Relaxed structures: P63/m Nb3S4(10-10) on P63/mmc Ti2GaC(0001)

3 cells of Nb3S4(10-10) on 12 of Ti2GaC(0001), with [1-210] along [1-210]; the film is strained by +4.5% and −4.1% in the plane and −0.4% along its normal. The learned potential PET-MAD placed the film on the substrate, for up to three pairs of terminations. DFT then relaxed up to 6 Å on each side of the interface, with the rest of the substrate held and the rest of the film rigid, and the same atoms of each slab alone.

The interface (24 C, 24 Ga, 36 Nb, 48 S and 48 Ti atoms), relaxed in r2SCAN+rVV10:
180
Lattice="-4.5966 -7.9615 0 9.1931 -5.3077 0 0 0 40.96" pbc="T T F"
Ga 4.598 -11.5 6.586
Ga 0.001 -8.847 6.586
Ga 3.066 -8.847 6.586
Ga 6.13 -8.847 6.586
Ga -1.531 -6.193 6.586
Ga 1.534 -6.193 6.586
Ga 4.598 -6.193 6.586
Ga 7.662 -6.193 6.586
Ga 0.001 -3.539 6.586
Ga 3.066 -3.539 6.586
Ga 6.13 -3.539 6.586
Ga 1.534 -0.885 6.586
Ti 1.53 -9.73 8.711
Ti 4.595 -9.73 8.711
Ti -3.066 -7.077 8.711
Ti -0.002 -7.077 8.711
Ti 3.062 -7.077 8.711
Ti 6.127 -7.077 8.711
Ti -1.534 -4.423 8.711
Ti 1.53 -4.423 8.711
Ti 4.595 -4.423 8.711
Ti 7.659 -4.423 8.711
Ti -0.002 -1.769 8.711
Ti 3.062 -1.769 8.711
C 3.062 -10.616 9.868
C 6.127 -10.616 9.868
C -1.534 -7.962 9.868
C 1.53 -7.962 9.868
C 4.594 -7.962 9.868
C 7.659 -7.962 9.868
C -0.002 -5.308 9.868
C 3.062 -5.308 9.868
C 6.127 -5.308 9.868
C 9.191 -5.308 9.868
C 1.53 -2.654 9.868
C 4.594 -2.654 9.868
Ti 4.594 -11.5 11.009
Ti -0.002 -8.846 11.009
Ti 3.062 -8.846 11.009
Ti 6.126 -8.846 11.009
Ti -1.535 -6.192 11.009
Ti 1.53 -6.192 11.009
Ti 4.594 -6.192 11.009
Ti 7.658 -6.192 11.009
Ti -0.002 -3.538 11.009
Ti 3.062 -3.538 11.009
Ti 6.126 -3.538 11.009
Ti 1.53 -0.884 11.009
Ga 1.532 -9.731 13.167
Ga 4.597 -9.731 13.167
Ga -3.064 -7.077 13.167
Ga 0 -7.077 13.167
Ga 3.064 -7.077 13.167
Ga 6.129 -7.077 13.167
Ga -1.532 -4.423 13.167
Ga 1.532 -4.423 13.167
Ga 4.597 -4.423 13.167
Ga 7.661 -4.423 13.167
Ga 0 -1.769 13.167
Ga 3.064 -1.769 13.167
Ti 1.54 -11.49 15.321
Ti 4.599 -11.496 15.325
Ti 6.13 -8.858 15.334
Ti 0.021 -8.843 15.319
Ti 3.062 -8.845 15.342
Ti 4.567 -6.182 15.318
Ti 7.67 -6.188 15.316
Ti 1.532 -0.895 15.329
Ti -1.531 -6.173 15.356
Ti 1.518 -6.194 15.384
Ti 0.003 -3.551 15.362
Ti 3.055 -3.532 15.358
C -1.556 -7.934 16.431
C 9.187 -5.31 16.431
C 0.015 -10.614 16.483
C 3.088 -10.632 16.465
C 6.123 -10.607 16.479
C 1.541 -7.968 16.515
C 4.577 -7.961 16.489
C 3.053 -5.306 16.462
C 6.115 -5.288 16.46
C -1.519 -2.66 16.491
C 1.54 -2.651 16.535
C -0.014 -5.313 16.574
Ti 6.129 -7.061 17.474
Ti 1.577 -9.767 17.627
Ti 4.588 -9.755 17.645
Ti -1.469 -9.631 17.596
Ti -0.051 -7.169 17.637
Ti -3.137 -7.06 17.618
Ti 4.6 -4.405 17.601
Ti 7.669 -4.435 17.629
Ti 0.011 -1.748 17.617
Ti 3.076 -7.092 17.66
Ti -1.563 -4.41 17.676
Ti 1.529 -4.426 17.661
S 3.105 -5.283 19.496
S 6.007 -3.645 19.545
S 0.026 -3.498 19.484
S -0.026 -0.19 19.6
S 3.082 -8.738 19.676
S -2.94 -5.229 19.735
S 6.094 -7.16 19.753
S 2.901 -2.081 19.884
S 0.188 -6.769 19.988
Nb 3.86 -11.072 20.125
Nb 0.597 -9.141 20.181
Nb -2.076 -7.598 20.174
Nb 1.275 -4.874 21.198
Nb -1.76 -3.204 21.249
Nb 4.262 -6.676 21.255
Nb 6.991 -5.61 21.368
Nb 3.958 -3.87 21.378
Nb 0.821 -2.05 21.376
Nb 2.844 -9.26 22.25
Nb 5.895 -11.017 22.267
Nb -0.225 -7.499 22.356
S 3.526 -11.604 22.483
S 0.476 -9.87 22.534
S -2.632 -8.065 22.533
S 5.281 -8.565 22.648
S 2.195 -6.796 22.667
S -0.835 -5.052 22.669
S 8.199 -6.991 22.998
S 5.19 -5.25 23.001
S 2.114 -3.443 22.999
Nb 4.074 -7.121 24.425
Nb 1.01 -5.352 24.425
Nb -2.054 -3.582 24.425
S 2.87 -9.204 24.937
S -0.194 -7.435 24.937
S -3.258 -5.666 24.937
S 6.151 -7.052 25.781
S 3.087 -5.282 25.781
S 0.022 -3.513 25.781
Nb 4.947 -9.133 26.29
Nb 1.883 -7.364 26.29
Nb -1.181 -5.595 26.29
S 3.876 -10.985 27.756
S 0.811 -9.216 27.756
S -2.253 -7.446 27.756
S 3.744 -7.685 28.087
S 0.679 -5.916 28.087
S -2.385 -4.147 28.087
S 8.568 -6.388 28.217
S 5.503 -4.619 28.217
S 2.439 -2.849 28.217
Nb 6.197 -6.964 28.418
Nb 3.132 -5.194 28.418
Nb 0.068 -3.425 28.418
Nb 2.041 -10.626 29.369
Nb -1.023 -8.857 29.369
Nb -4.088 -7.088 29.369
Nb 4.69 -9.579 29.612
Nb 1.626 -7.81 29.612
Nb -1.438 -6.041 29.612
Nb 5.124 -5.282 30.558
Nb 2.06 -3.513 30.558
Nb -1.005 -1.744 30.558
S 5.814 -7.624 30.768
S 2.749 -5.855 30.768
S -0.315 -4.085 30.768
S 7.582 -4.558 30.897
S 4.518 -2.789 30.897
S 1.454 -1.02 30.897
S 2.847 -9.229 31.23
S -0.217 -7.46 31.23
S -3.281 -5.691 31.23
Nb 1.787 -11.068 32.726
Nb -1.277 -9.299 32.726
Nb -4.341 -7.53 32.726
S 5.154 -5.239 33.19
S 2.09 -3.47 33.19
S -0.974 -1.701 33.19
S 3.848 -11.033 34.149
S 0.783 -9.264 34.149
S -2.281 -7.495 34.149
Nb 7.289 -5.08 34.394
Nb 4.224 -3.311 34.394
Nb 1.16 -1.542 34.394

The strained slab of P63/m Nb3S4(10-10) alone (36 Nb and 48 S atoms), relaxed in r2SCAN+rVV10:
84
Lattice="-4.5966 -7.9615 0 9.1931 -5.3077 0 0 0 28" pbc="T T F"
S 6.122 -7.115 6.608
S 3.058 -5.346 6.608
S -0.006 -3.576 6.608
S 6.027 -3.741 6.814
S 2.963 -1.972 6.814
S -0.101 -0.203 6.814
S 3.119 -8.777 6.986
S 0.055 -7.008 6.986
S -3.01 -5.239 6.986
Nb 3.823 -11.096 7.4
Nb 0.758 -9.327 7.4
Nb -2.306 -7.558 7.4
Nb 4.272 -6.783 8.176
Nb 1.207 -5.014 8.176
Nb -1.857 -3.244 8.176
Nb 6.972 -5.643 8.348
Nb 3.908 -3.874 8.348
Nb 0.843 -2.105 8.349
Nb 2.811 -9.313 9.426
Nb -0.254 -7.543 9.426
Nb -3.318 -5.774 9.426
S 3.489 -11.677 9.716
S 0.425 -9.907 9.716
S 5.26 -8.609 9.711
S -2.64 -8.138 9.716
S 2.195 -6.84 9.711
S -0.869 -5.07 9.711
S 5.131 -5.294 9.943
S 2.067 -3.525 9.942
S -0.998 -1.755 9.943
Nb 4.09 -7.098 11.492
Nb 1.026 -5.329 11.492
Nb -2.039 -3.559 11.492
S 2.886 -9.181 12.003
S -0.178 -7.412 12.003
S -3.243 -5.643 12.003
S 6.167 -7.029 12.847
S 3.102 -5.26 12.847
S 0.038 -3.49 12.847
Nb 4.963 -9.11 13.356
Nb 1.898 -7.341 13.356
Nb -1.166 -5.572 13.356
S 3.891 -10.962 14.823
S 0.827 -9.193 14.823
S -2.238 -7.424 14.823
S 3.759 -7.663 15.154
S 0.695 -5.893 15.154
S -2.37 -4.124 15.154
S 5.519 -4.596 15.284
S 2.454 -2.826 15.284
S -0.61 -1.057 15.284
Nb 6.212 -6.941 15.485
Nb 3.148 -5.171 15.485
Nb 0.084 -3.402 15.485
Nb 2.056 -10.603 16.436
Nb -1.008 -8.834 16.436
Nb -4.072 -7.065 16.436
Nb 4.706 -9.556 16.678
Nb 1.641 -7.787 16.678
Nb -1.423 -6.018 16.678
Nb 5.139 -5.259 17.625
Nb 2.075 -3.49 17.625
Nb -0.989 -1.721 17.625
S 5.829 -7.601 17.834
S 2.765 -5.832 17.834
S -0.3 -4.062 17.834
S 7.598 -4.535 17.964
S 4.534 -2.766 17.964
S 1.469 -0.997 17.964
S 2.863 -9.206 18.297
S -0.202 -7.437 18.297
S -3.266 -5.668 18.297
Nb 1.803 -11.045 19.793
Nb -1.261 -9.276 19.793
Nb -4.326 -7.507 19.793
S 5.17 -5.216 20.257
S 2.106 -3.447 20.257
S -0.959 -1.678 20.257
S 3.863 -11.01 21.216
S 0.799 -9.241 21.216
S -2.266 -7.472 21.216
Nb 7.304 -5.057 21.461
Nb 4.24 -3.288 21.461
Nb 1.175 -1.519 21.461

The interface (24 C, 24 Ga, 36 Nb, 48 S and 48 Ti atoms), relaxed in r2SCAN+rVV10:
180
Lattice="-4.5966 -7.9615 0 9.1931 -5.3077 0 0 0 43.2" pbc="T T F"
Ga 4.598 -11.5 7.558
Ga 0.001 -8.847 7.558
Ga 3.066 -8.847 7.558
Ga 6.13 -8.847 7.558
Ga -1.531 -6.193 7.558
Ga 1.534 -6.193 7.558
Ga 4.598 -6.193 7.558
Ga 7.662 -6.193 7.558
Ga 0.001 -3.539 7.558
Ga 3.066 -3.539 7.558
Ga 6.13 -3.539 7.558
Ga 1.534 -0.885 7.558
Ti 1.53 -9.73 9.683
Ti 4.595 -9.73 9.683
Ti -3.066 -7.077 9.683
Ti -0.002 -7.077 9.683
Ti 3.062 -7.077 9.683
Ti 6.127 -7.077 9.683
Ti -1.534 -4.423 9.683
Ti 1.53 -4.423 9.683
Ti 4.595 -4.423 9.683
Ti 7.659 -4.423 9.683
Ti -0.002 -1.769 9.683
Ti 3.062 -1.769 9.683
C 3.062 -10.616 10.84
C 6.127 -10.616 10.84
C -1.534 -7.962 10.84
C 1.53 -7.962 10.84
C 4.594 -7.962 10.84
C 7.659 -7.962 10.84
C -0.002 -5.308 10.84
C 3.062 -5.308 10.84
C 6.127 -5.308 10.84
C 9.191 -5.308 10.84
C 1.53 -2.654 10.84
C 4.594 -2.654 10.84
Ti 4.594 -11.5 11.98
Ti -0.002 -8.846 11.98
Ti 3.062 -8.846 11.98
Ti 6.126 -8.846 11.98
Ti -1.535 -6.192 11.98
Ti 1.53 -6.192 11.98
Ti 4.594 -6.192 11.98
Ti 7.658 -6.192 11.98
Ti -0.002 -3.538 11.98
Ti 3.062 -3.538 11.98
Ti 6.126 -3.538 11.98
Ti 1.53 -0.884 11.98
Ga 1.532 -9.731 14.139
Ga 4.597 -9.731 14.139
Ga -3.064 -7.077 14.139
Ga 0 -7.077 14.139
Ga 3.064 -7.077 14.139
Ga 6.129 -7.077 14.139
Ga -1.532 -4.423 14.139
Ga 1.532 -4.423 14.139
Ga 4.597 -4.423 14.139
Ga 7.661 -4.423 14.139
Ga 0 -1.769 14.139
Ga 3.064 -1.769 14.139
Ti 1.543 -11.485 16.219
Ti 7.675 -6.236 16.249
Ti 4.646 -11.464 16.272
Ti -3.036 -8.847 16.259
Ti 0.029 -8.821 16.308
Ti 3.059 -8.788 16.346
Ti 4.579 -6.214 16.319
Ti 3.06 -3.546 16.292
Ti 6.117 -8.835 16.395
Ti 1.499 -6.167 16.404
Ti -1.528 -6.149 16.374
Ti 0.006 -3.562 16.368
C 0.029 -10.619 17.345
C -4.563 -7.968 17.329
C 6.135 -5.308 17.339
C 3.065 -10.571 17.392
C -1.536 -7.935 17.441
C 1.546 -2.643 17.429
C 3.053 -5.296 17.48
C -1.536 -2.66 17.533
C 6.124 -10.601 17.577
C 1.524 -7.945 17.57
C 4.588 -7.944 17.589
C 0.016 -5.295 17.627
Ti 3.087 -12.385 18.371
Ti -1.502 -9.715 18.529
Ti 4.634 -4.406 18.516
Ti 1.512 -9.812 18.594
Ti 4.529 -9.783 18.607
Ti -3.137 -7.147 18.607
Ti 6.178 -6.953 18.621
Ti 0.015 -1.719 18.564
Ti -0.073 -7.152 18.656
Ti 3.054 -7.015 18.652
Ti -1.484 -4.408 18.683
Ti 1.636 -4.265 18.768
S 3.231 -5.244 20.683
S 0.058 -3.388 20.655
Nb 7.474 -4.888 20.824
Nb 4.339 -2.965 20.803
Nb 1.467 -1.263 20.833
S 6.22 -7.017 21.077
S 1.857 -11.002 22.019
S -4.237 -7.451 22.047
S -1.2 -9.264 22.177
Nb 2.109 -3.503 22.378
Nb -0.874 -1.713 22.449
Nb 5.154 -5.208 22.469
S 4.123 -7.076 23.915
S 1.063 -5.325 23.903
S -1.979 -3.547 23.912
S 7.062 -5.558 24.228
S 3.964 -3.781 24.244
S 0.954 -2.041 24.245
S 4.223 -10.464 24.401
S 1.173 -8.692 24.4
S -1.902 -6.916 24.401
Nb 1.84 -11.039 24.595
Nb -4.267 -7.503 24.605
Nb -1.2 -9.253 24.655
Nb 5.36 -8.504 25.548
Nb 2.292 -6.734 25.558
Nb -0.771 -4.966 25.558
Nb 4.957 -5.661 25.779
Nb 1.887 -3.904 25.785
Nb -1.168 -2.127 25.782
Nb 3.861 -11.098 26.761
Nb 0.796 -9.329 26.761
Nb -2.268 -7.56 26.761
S 6.086 -3.715 26.959
S 3.021 -1.946 26.959
S -0.043 -0.177 26.959
S 3.25 -8.606 27.08
S 0.185 -6.837 27.08
S -2.879 -5.068 27.08
S 6.184 -7.084 27.415
S 3.12 -5.315 27.415
S 0.055 -3.546 27.415
Nb 5.107 -8.933 28.883
Nb 2.043 -7.163 28.883
Nb -1.021 -5.394 28.883
S 3.903 -11.016 29.394
S 0.839 -9.247 29.394
S -2.225 -7.478 29.394
S 4.12 -7.094 30.238
S 1.055 -5.325 30.238
S -2.009 -3.556 30.238
Nb 2.916 -9.175 30.747
Nb -0.149 -7.406 30.747
Nb -3.213 -5.637 30.747
S 1.892 -10.955 32.329
S -1.173 -9.186 32.329
S -4.237 -7.416 32.329
S 4.812 -9.43 32.535
S 1.748 -7.661 32.535
S 6.604 -6.335 32.538
S -1.316 -5.891 32.535
S 3.539 -4.566 32.538
S 0.475 -2.797 32.538
Nb 4.207 -6.949 32.811
Nb 1.142 -5.18 32.811
Nb -1.922 -3.411 32.811
Nb 3.124 -12.358 33.941
Nb 0.06 -10.588 33.941
Nb -3.004 -8.819 33.941
Nb 2.735 -9.498 34.12
Nb -0.33 -7.729 34.12
Nb -3.394 -5.96 34.12
Nb 6.259 -6.924 34.815
Nb 3.194 -5.155 34.815
Nb 0.13 -3.386 34.815
S 3.901 -7.469 35.252
S 0.837 -5.7 35.252
S -2.227 -3.93 35.252
S 5.576 -4.572 35.455
S 2.511 -2.803 35.455
S -0.553 -1.033 35.455
S 3.957 -10.916 35.698
S 0.893 -9.146 35.698
S -2.172 -7.377 35.698

The strained slab of P63/m Nb3S4(10-10) alone (36 Nb and 48 S atoms), relaxed in r2SCAN+rVV10:
84
Lattice="-4.5966 -7.9615 0 9.1931 -5.3077 0 0 0 28" pbc="T T F"
Nb 7.373 -5.023 6.498
Nb 4.308 -3.254 6.498
Nb 1.244 -1.485 6.498
S 6.207 -7.041 6.782
S 3.143 -5.272 6.782
S 0.079 -3.502 6.783
S 1.855 -11.041 7.703
S -1.209 -9.272 7.703
S -4.274 -7.503 7.703
Nb 5.218 -5.217 8.181
Nb 2.154 -3.448 8.181
Nb -0.911 -1.678 8.181
S 4.156 -7.052 9.714
S 1.092 -5.283 9.714
S -1.972 -3.513 9.714
S 7.088 -5.517 10.043
S 4.024 -3.748 10.043
S 0.959 -1.979 10.043
S 4.252 -10.428 10.147
S 1.187 -8.658 10.147
S -1.877 -6.889 10.147
Nb 1.882 -10.995 10.37
Nb -1.182 -9.225 10.37
Nb -4.247 -7.456 10.37
Nb 5.376 -8.479 11.34
Nb 2.311 -6.71 11.34
Nb -0.753 -4.94 11.34
Nb 4.979 -5.636 11.575
Nb 1.914 -3.866 11.575
Nb -1.15 -2.097 11.575
Nb 3.886 -11.061 12.524
Nb 0.822 -9.291 12.524
Nb -2.242 -7.522 12.524
S 6.112 -3.678 12.722
S 3.047 -1.908 12.722
S -0.017 -0.139 12.722
S 3.276 -8.568 12.843
S 0.211 -6.799 12.843
S -2.853 -5.03 12.843
S 6.21 -7.046 13.178
S 3.146 -5.277 13.178
S 0.081 -3.508 13.178
Nb 5.133 -8.895 14.646
Nb 2.069 -7.125 14.646
Nb -0.996 -5.356 14.646
S 3.929 -10.978 15.157
S 0.865 -9.209 15.157
S -2.2 -7.44 15.157
S 4.146 -7.056 16.001
S 1.081 -5.287 16.001
S -1.983 -3.518 16.001
Nb 2.942 -9.138 16.51
Nb -0.123 -7.368 16.51
Nb -3.187 -5.599 16.51
S 1.918 -10.917 18.092
S -1.147 -9.148 18.092
S -4.211 -7.378 18.092
S 4.838 -9.392 18.298
S 1.774 -7.623 18.298
S 6.63 -6.297 18.301
S -1.29 -5.854 18.298
S 3.565 -4.528 18.301
S 0.501 -2.759 18.301
Nb 4.233 -6.911 18.574
Nb 1.168 -5.142 18.574
Nb -1.896 -3.373 18.574
Nb 3.15 -12.32 19.704
Nb 0.086 -10.55 19.704
Nb -2.978 -8.781 19.704
Nb 2.761 -9.46 19.883
Nb -0.304 -7.691 19.883
Nb -3.368 -5.922 19.883
Nb 6.285 -6.886 20.578
Nb 3.22 -5.117 20.578
Nb 0.156 -3.348 20.578
S 3.927 -7.431 21.014
S 0.863 -5.662 21.014
S -2.201 -3.893 21.014
S 5.602 -4.534 21.218
S 2.537 -2.765 21.218
S -0.527 -0.995 21.218
S 3.983 -10.878 21.461
S 0.919 -9.109 21.461
S -2.146 -7.339 21.461
